Relaxed structures from a DFT study of Hg on Ga's site in GaN (P63mc)

They can include metastable forms and reference structures, such as a clean host or a free molecule. Learned potentials proposed many of the starting structures, and made any amorphous part.

A periodic cell (Ga149HgN150, net moment 1 μB), relaxed in r2SCAN:
300
Lattice="15.919 0 0 -7.9595 13.7863 0 0 0 15.5531" pbc="T T T"
Ga 0.033 1.798 0.001
Ga 6.37 1.838 0
Ga 9.551 1.838 0.001
Ga 12.734 1.798 0.013
Ga 1.623 4.587 -0.001
Ga 4.789 4.599 0.003
Ga 7.949 4.603 0.004
Ga 11.108 4.615 0.013
Ga -3.203 7.402 0.001
Ga 0.007 7.384 -0.001
Ga 3.18 7.351 -0.001
Ga 6.364 7.356 0.001
Ga 9.546 7.36 0
Ga -4.787 10.125 0.003
Ga 1.601 10.12 0.003
Ga 4.776 10.106 0.001
Ga 7.955 10.108 0.001
Ga -6.361 12.85 0.003
Ga -3.183 12.868 -0.001
Ga 0 12.87 0
Ga 3.185 12.855 0.004
Ga 6.371 12.86 0
Hg -1.549 4.621 0.051
N 0.005 1.833 1.957
N 3.185 1.837 1.952
N 6.369 1.839 1.953
N 9.553 1.839 1.954
N 12.734 1.837 1.96
N 1.59 4.59 1.955
N 4.778 4.596 1.955
N 7.957 4.597 1.955
N 11.141 4.596 1.96
N -3.186 7.36 1.957
N -0.006 7.355 1.955
N 3.179 7.35 1.953
N 6.365 7.353 1.954
N 9.551 7.353 1.954
N -4.781 10.113 1.956
N -1.593 10.112 1.952
N 1.593 10.112 1.955
N 4.774 10.109 1.954
N 7.956 10.109 1.954
N -6.368 12.862 1.956
N -3.184 12.868 1.953
N 0.001 12.869 1.953
N 3.184 12.865 1.955
N 6.367 12.867 1.954
N -1.597 4.593 2.236
Ga 1.596 0.913 2.595
Ga 4.776 0.919 2.591
Ga 7.959 0.919 2.593
Ga 11.141 0.915 2.598
Ga 14.331 0.92 2.599
Ga 0.017 3.658 2.642
Ga 3.185 3.675 2.593
Ga 6.367 3.676 2.595
Ga 9.547 3.677 2.598
Ga 12.712 3.663 2.648
Ga 1.584 6.429 2.594
Ga 4.773 6.434 2.593
Ga 7.958 6.436 2.594
Ga 11.146 6.437 2.599
Ga -1.599 6.458 2.642
Ga -3.187 9.198 2.595
Ga -0.001 9.194 2.593
Ga 3.182 9.189 2.593
Ga 6.366 9.19 2.594
Ga 9.549 9.192 2.594
Ga -4.775 11.949 2.596
Ga -1.592 11.949 2.591
Ga 1.591 11.948 2.595
Ga 4.776 11.946 2.594
Ga 7.959 11.946 2.594
N 1.595 0.914 4.548
N 4.777 0.919 4.544
N 7.959 0.919 4.545
N 11.14 0.915 4.549
N 3.188 3.676 4.546
N 6.367 3.676 4.546
N 9.546 3.677 4.549
N 1.589 6.433 4.549
N 4.775 6.434 4.545
N 7.957 6.434 4.546
N -3.187 9.196 4.548
N 0.001 9.195 4.546
N 3.183 9.191 4.545
N 6.366 9.19 4.546
N 9.549 9.192 4.546
N -4.775 11.949 4.547
N 1.591 11.949 4.546
N 4.775 11.947 4.546
N 7.959 11.947 4.546
N -1.592 11.95 4.544
N 14.326 0.919 4.552
N 0.019 3.663 4.592
N 12.711 3.663 4.595
N 11.142 6.434 4.552
N -1.594 6.458 4.592
Ga 0.004 1.828 5.201
Ga 3.185 1.837 5.184
Ga 6.367 1.838 5.185
Ga 9.55 1.838 5.186
Ga 12.731 1.828 5.203
Ga -1.593 4.595 5.174
Ga 1.601 4.596 5.199
Ga 4.777 4.596 5.184
Ga 7.956 4.597 5.186
Ga 11.132 4.598 5.203
Ga -3.191 7.362 5.201
Ga 0.004 7.361 5.199
Ga 3.183 7.353 5.183
Ga 6.366 7.353 5.185
Ga 9.548 7.354 5.184
Ga -4.778 10.112 5.185
Ga -1.593 10.112 5.184
Ga 1.592 10.111 5.184
Ga 4.775 10.109 5.185
Ga 7.958 10.109 5.185
Ga -6.367 12.864 5.185
Ga -3.183 12.868 5.185
Ga -0.001 12.868 5.185
Ga 3.183 12.864 5.186
Ga 6.367 12.864 5.184
N 0.001 1.831 7.149
N 3.186 1.837 7.136
N 6.368 1.838 7.138
N 9.55 1.838 7.138
N -1.592 4.596 7.137
N 1.598 4.597 7.148
N 4.777 4.596 7.137
N 7.957 4.597 7.138
N -3.19 7.358 7.149
N 0.004 7.357 7.148
N 3.186 7.355 7.135
N 6.366 7.353 7.137
N 9.546 7.355 7.136
N -4.779 10.112 7.137
N -1.592 10.113 7.136
N 1.593 10.112 7.137
N 4.775 10.109 7.137
N 7.958 10.109 7.138
N -6.368 12.865 7.137
N -3.184 12.868 7.137
N 0 12.868 7.138
N 3.183 12.865 7.138
N 6.367 12.862 7.136
N 12.734 1.832 7.151
N 11.136 4.598 7.151
Ga 1.596 0.915 7.776
Ga 4.776 0.919 7.777
Ga 7.958 0.919 7.777
Ga 11.139 0.916 7.778
Ga 14.327 0.912 7.777
Ga -0.001 3.676 7.772
Ga 3.188 3.674 7.777
Ga 6.367 3.676 7.777
Ga 9.546 3.675 7.778
Ga 12.736 3.677 7.773
Ga -1.593 6.434 7.772
Ga 1.596 6.437 7.776
Ga 4.775 6.434 7.776
Ga 7.957 6.435 7.777
Ga 11.136 6.438 7.777
Ga -3.185 9.197 7.776
Ga 0 9.196 7.777
Ga 3.183 9.191 7.776
Ga 6.366 9.191 7.777
Ga 9.55 9.192 7.776
Ga -4.776 11.949 7.776
Ga -1.592 11.949 7.777
Ga 1.591 11.948 7.777
Ga 4.775 11.946 7.777
Ga 7.959 11.947 7.776
N 1.599 0.915 9.725
N 4.777 0.919 9.73
N 7.959 0.919 9.73
N 11.138 0.916 9.729
N 14.327 0.911 9.723
N 0.002 3.675 9.727
N 3.19 3.673 9.726
N 6.368 3.676 9.729
N 9.546 3.674 9.729
N 12.734 3.676 9.729
N -1.593 6.437 9.727
N 1.597 6.437 9.723
N 4.775 6.434 9.729
N 7.957 6.434 9.73
N 11.136 6.438 9.723
N -3.185 9.2 9.725
N 0 9.199 9.726
N 3.183 9.191 9.729
N 6.366 9.191 9.73
N 9.55 9.192 9.729
N -4.775 11.949 9.728
N 1.591 11.949 9.729
N 4.775 11.947 9.73
N 7.959 11.947 9.729
N -1.592 11.95 9.73
Ga 0.002 1.829 10.352
Ga 3.185 1.837 10.369
Ga 6.367 1.838 10.368
Ga 9.55 1.838 10.369
Ga 12.736 1.831 10.352
Ga -1.589 4.597 10.361
Ga 1.599 4.598 10.352
Ga 4.777 4.596 10.367
Ga 7.957 4.597 10.368
Ga 11.137 4.601 10.352
Ga -3.191 7.36 10.352
Ga 0.005 7.358 10.352
Ga 3.185 7.354 10.369
Ga 6.366 7.353 10.368
Ga 9.548 7.355 10.369
Ga -4.778 10.112 10.367
Ga -1.593 10.112 10.369
Ga 1.592 10.111 10.367
Ga 4.775 10.109 10.368
Ga 7.958 10.11 10.368
Ga -6.367 12.865 10.367
Ga -3.184 12.867 10.368
Ga 0 12.868 10.368
Ga 3.183 12.865 10.368
Ga 6.368 12.863 10.369
N 0.002 1.816 12.294
N 3.184 1.837 12.322
N 6.369 1.839 12.322
N 9.553 1.84 12.323
N 12.737 1.823 12.301
N -1.588 4.598 12.324
N 1.607 4.603 12.297
N 4.779 4.596 12.32
N 7.957 4.597 12.321
N 11.131 4.605 12.301
N -3.203 7.366 12.294
N 0.014 7.363 12.297
N 3.185 7.354 12.322
N 6.365 7.353 12.322
N 9.546 7.355 12.322
N -4.781 10.113 12.318
N -1.593 10.111 12.322
N 1.594 10.113 12.32
N 4.774 10.109 12.322
N 7.957 10.109 12.321
N -6.368 12.862 12.318
N -3.184 12.868 12.321
N 0.001 12.869 12.322
N 3.184 12.865 12.321
N 6.367 12.862 12.322
Ga 0.026 3.656 12.92
Ga 12.721 3.669 12.904
Ga -1.597 6.467 12.92
Ga 1.593 0.912 12.96
Ga 4.776 0.919 12.96
Ga 7.96 0.92 12.96
Ga 11.145 0.917 12.955
Ga 14.331 0.916 12.952
Ga 3.186 3.676 12.958
Ga 6.368 3.676 12.958
Ga 9.55 3.68 12.955
Ga 1.589 6.432 12.954
Ga 4.775 6.433 12.96
Ga 7.957 6.435 12.96
Ga 11.143 6.439 12.952
Ga -3.19 9.196 12.96
Ga 0.001 9.194 12.958
Ga 3.183 9.191 12.96
Ga 6.366 9.19 12.96
Ga 9.55 9.193 12.96
Ga -4.776 11.948 12.96
Ga -1.592 11.949 12.96
Ga 1.592 11.949 12.958
Ga 4.776 11.946 12.96
Ga 7.96 11.946 12.96
N 0.198 3.539 14.815
N 12.535 3.561 14.82
N -1.612 6.675 14.815
N 1.619 0.878 14.911
N 4.784 0.918 14.913
N 7.962 0.921 14.914
N 11.132 0.901 14.911
N 14.332 0.913 14.912
N 3.219 3.672 14.911
N 6.372 3.675 14.912
N 9.53 3.676 14.911
N 1.586 6.431 14.912
N 4.775 6.435 14.915
N 7.956 6.437 14.915
N 11.141 6.442 14.912
N -3.206 9.235 14.911
N 0.013 9.224 14.911
N 3.184 9.191 14.915
N 6.365 9.19 14.913
N 9.546 9.194 14.914
N 4.776 11.944 14.915
N 7.96 11.943 14.914
N -4.773 11.95 14.912
N -1.589 11.956 14.913
N 1.593 11.954 14.912
Ga 3.188 1.832 15.549
Ga -1.596 10.118 15.549

A periodic cell (Ga149HgN150, charge -1), relaxed in r2SCAN:
300
Lattice="15.919 0 0 -7.9595 13.7863 0 0 0 15.5531" pbc="T T T"
Ga 3.184 1.837 -0.001
Ga 6.368 1.839 -0.001
Ga 9.55 1.839 -0.001
Ga 12.734 1.837 -0.001
Ga -1.597 4.587 0.013
Ga 1.596 4.587 0.013
Ga 7.959 4.595 -0.001
Ga -3.194 7.353 0.013
Ga 3.192 7.353 0.013
Ga 6.369 7.353 -0.001
Ga 9.549 7.353 -0.001
Ga -1.598 10.118 0.013
Ga 1.596 10.118 0.013
Ga 7.959 10.11 0
Ga -6.368 12.867 0
Ga -3.186 12.869 -0.001
Ga 3.184 12.869 -0.001
Ga 6.367 12.867 0
N -0.001 7.353 1.945
N -0.001 1.833 1.95
N 3.183 1.836 1.952
N 6.367 1.838 1.953
N 9.55 1.838 1.953
N 12.734 1.836 1.952
N -1.594 4.588 1.963
N 1.593 4.588 1.963
N 4.777 4.594 1.951
N 7.959 4.595 1.953
N 11.141 4.594 1.951
N -3.192 7.355 1.963
N 3.19 7.355 1.963
N 6.369 7.354 1.952
N 9.548 7.354 1.952
N -4.781 10.112 1.95
N -1.598 10.115 1.963
N 1.597 10.115 1.963
N 4.779 10.112 1.95
N 7.959 10.111 1.953
N -6.369 12.867 1.953
N -3.186 12.869 1.952
N -0.001 12.87 1.951
N 3.185 12.869 1.952
N 6.368 12.867 1.953
Ga 1.591 0.919 2.592
Ga 4.775 0.919 2.592
Ga 7.959 0.919 2.593
Ga 11.143 0.919 2.592
Ga 14.327 0.919 2.592
Ga -0.001 3.671 2.592
Ga 3.187 3.674 2.593
Ga 6.367 3.676 2.593
Ga 9.551 3.676 2.593
Ga 12.731 3.674 2.593
Ga -1.59 6.435 2.585
Ga 1.589 6.435 2.585
Ga 4.779 6.432 2.593
Ga 7.959 6.434 2.592
Ga 11.139 6.432 2.593
Ga -3.19 9.194 2.592
Ga -0.001 9.188 2.585
Ga 3.188 9.194 2.592
Ga 6.367 9.191 2.592
Ga 9.55 9.191 2.592
Ga -4.777 11.948 2.592
Ga 4.776 11.948 2.592
Ga 7.959 11.948 2.593
Ga -1.593 11.952 2.593
Ga 1.592 11.952 2.593
N 1.591 0.918 4.544
N 4.776 0.919 4.544
N 7.959 0.92 4.546
N 11.142 0.919 4.544
N 14.326 0.918 4.544
N -0.001 3.669 4.536
N 3.189 3.673 4.541
N 6.368 3.676 4.546
N 9.55 3.676 4.546
N 12.728 3.673 4.541
N -1.594 6.433 4.538
N 1.593 6.433 4.538
N 4.781 6.43 4.541
N 7.959 6.433 4.544
N 11.136 6.43 4.541
N -3.191 9.195 4.536
N -0.001 9.193 4.538
N 3.19 9.195 4.536
N 6.368 9.191 4.544
N 9.55 9.191 4.544
N -4.777 11.949 4.544
N 4.776 11.949 4.544
N 7.959 11.948 4.545
N -1.593 11.955 4.541
N 1.591 11.955 4.541
Ga -0.001 1.837 5.187
Ga 3.184 1.838 5.185
Ga 6.367 1.838 5.186
Ga 9.551 1.838 5.186
Ga 12.734 1.838 5.185
Ga -1.593 4.59 5.171
Ga 1.591 4.59 5.171
Ga 4.775 4.596 5.188
Ga 7.959 4.596 5.186
Ga 11.143 4.596 5.188
Ga -3.189 7.355 5.171
Ga -0.001 7.353 5.186
Ga 3.188 7.355 5.171
Ga 6.368 7.353 5.185
Ga 9.55 7.353 5.185
Ga -4.777 10.11 5.187
Ga -1.597 10.113 5.171
Ga 1.596 10.113 5.171
Ga 4.776 10.11 5.187
Ga 7.959 10.11 5.186
Ga -6.368 12.867 5.185
Ga -3.185 12.868 5.185
Ga -0.001 12.867 5.188
Ga 3.183 12.868 5.185
Ga 6.367 12.867 5.186
N -0.001 1.833 7.138
N 3.184 1.834 7.135
N 6.367 1.838 7.138
N 9.551 1.838 7.138
N 12.734 1.834 7.135
N -1.593 4.576 7.11
N 1.592 4.576 7.11
N 4.774 4.596 7.139
N 7.959 4.596 7.138
N 11.143 4.596 7.139
N -3.201 7.362 7.11
N -0.001 7.353 7.136
N 3.2 7.362 7.11
N 6.371 7.354 7.135
N 9.547 7.354 7.135
N -4.781 10.113 7.138
N -1.609 10.12 7.11
N 1.607 10.12 7.11
N 4.779 10.113 7.138
N 7.959 10.111 7.137
N -6.369 12.867 7.137
N -3.188 12.87 7.135
N -0.001 12.867 7.139
N 3.186 12.87 7.135
N 6.368 12.867 7.137
Ga 1.592 0.919 7.778
Ga 4.774 0.919 7.778
Ga 7.959 0.918 7.779
Ga 11.144 0.919 7.778
Ga 14.326 0.919 7.778
Ga -0.001 3.68 7.772
Ga 3.18 3.675 7.78
Ga 6.366 3.677 7.779
Ga 9.552 3.677 7.779
Ga 12.738 3.675 7.78
Ga -1.614 6.422 7.751
Ga 1.612 6.422 7.751
Ga 4.775 6.437 7.78
Ga 7.959 6.435 7.778
Ga 11.143 6.437 7.78
Ga -3.182 9.189 7.772
Ga -0.001 9.215 7.751
Ga 3.18 9.189 7.772
Ga 6.367 9.191 7.778
Ga 9.551 9.191 7.778
Ga -4.776 11.948 7.778
Ga -1.596 11.946 7.78
Ga 1.594 11.946 7.78
Ga 4.775 11.948 7.778
Ga 7.959 11.948 7.776
N -1.813 6.306 9.633
N 1.812 6.306 9.633
N -0.001 9.446 9.633
N 1.59 0.914 9.731
N 4.776 0.92 9.729
N 7.959 0.924 9.73
N 11.142 0.92 9.729
N 14.327 0.914 9.731
N 3.206 3.637 9.729
N 12.711 3.637 9.729
N -0.001 3.673 9.727
N 6.371 3.674 9.73
N 9.546 3.674 9.73
N 4.821 6.433 9.729
N 7.959 6.432 9.729
N 11.097 6.433 9.729
N -3.188 9.193 9.727
N 3.186 9.193 9.727
N 6.371 9.194 9.731
N 9.547 9.194 9.731
N -4.781 11.95 9.731
N 4.78 11.95 9.731
N 7.959 11.948 9.729
N -1.615 11.988 9.729
N 1.614 11.988 9.729
Ga -0.001 1.84 10.366
Ga 3.188 1.825 10.371
Ga 6.367 1.838 10.367
Ga 9.551 1.838 10.367
Ga 12.729 1.825 10.371
Ga -1.615 4.576 10.362
Ga 1.614 4.575 10.362
Ga 4.775 4.595 10.362
Ga 7.959 4.596 10.367
Ga 11.143 4.595 10.361
Ga -3.213 7.343 10.362
Ga 3.212 7.343 10.362
Hg -0.001 7.353 10.41
Ga 6.381 7.355 10.371
Ga 9.537 7.355 10.371
Ga -4.774 10.109 10.366
Ga -1.599 10.14 10.362
Ga 1.597 10.14 10.362
Ga 4.773 10.109 10.366
Ga 7.959 10.113 10.369
Ga -6.371 12.866 10.369
Ga -3.193 12.878 10.371
Ga -0.001 12.867 10.362
Ga 3.192 12.878 10.371
Ga 6.369 12.866 10.369
N -0.001 1.839 12.323
N 3.184 1.833 12.326
N 6.366 1.838 12.322
N 9.551 1.838 12.322
N 12.734 1.833 12.326
N -1.597 4.593 12.325
N 1.596 4.593 12.325
N 4.776 4.595 12.321
N 7.959 4.596 12.322
N 11.142 4.595 12.321
N -3.189 7.35 12.325
N 3.188 7.35 12.325
N 6.371 7.355 12.326
N 9.546 7.355 12.326
N -4.776 10.11 12.323
N -1.593 10.116 12.325
N 1.591 10.116 12.325
N 4.774 10.11 12.323
N 7.959 10.111 12.323
N -6.37 12.867 12.323
N -3.189 12.87 12.326
N -0.001 12.868 12.321
N 3.187 12.87 12.326
N 6.368 12.867 12.323
N -0.001 7.353 12.626
Ga 1.59 0.92 12.96
Ga 4.775 0.919 12.963
Ga 7.959 0.918 12.958
Ga 11.143 0.919 12.963
Ga 14.328 0.92 12.96
Ga -0.001 3.684 12.958
Ga 3.183 3.675 12.959
Ga 6.366 3.677 12.958
Ga 9.551 3.677 12.958
Ga 12.734 3.675 12.959
Ga -1.609 6.424 13.002
Ga 1.608 6.424 13.002
Ga 4.777 6.435 12.959
Ga 7.959 6.434 12.963
Ga 11.141 6.435 12.959
Ga -3.178 9.187 12.958
Ga -0.001 9.21 13.002
Ga 3.176 9.187 12.958
Ga 6.366 9.192 12.96
Ga 9.552 9.192 12.96
Ga -4.777 11.947 12.96
Ga -1.594 11.949 12.959
Ga 1.593 11.949 12.959
Ga 4.775 11.947 12.96
Ga 7.959 11.948 12.961
N 1.591 0.918 14.914
N 4.776 0.92 14.916
N 7.959 0.921 14.913
N 11.141 0.92 14.916
N 14.326 0.918 14.914
N -0.001 3.676 14.918
N 3.187 3.671 14.915
N 6.368 3.676 14.913
N 9.549 3.676 14.913
N 12.731 3.671 14.915
N 4.781 6.433 14.915
N 7.959 6.432 14.916
N 11.136 6.433 14.915
N -3.185 9.191 14.918
N 3.183 9.191 14.918
N 6.368 9.192 14.914
N 9.549 9.192 14.914
N -4.778 11.949 14.914
N 4.776 11.949 14.914
N 7.959 11.948 14.915
N -1.595 11.954 14.915
N 1.594 11.954 14.915
N -1.618 6.419 14.96
N 1.616 6.419 14.96
N -0.001 9.22 14.96
Ga -0.001 7.353 15.529
Ga -0.001 1.838 15.55
Ga 4.776 4.595 15.551
Ga 11.142 4.595 15.551
Ga -4.776 10.11 15.55
Ga 4.775 10.11 15.55
Ga -0.001 12.868 15.551
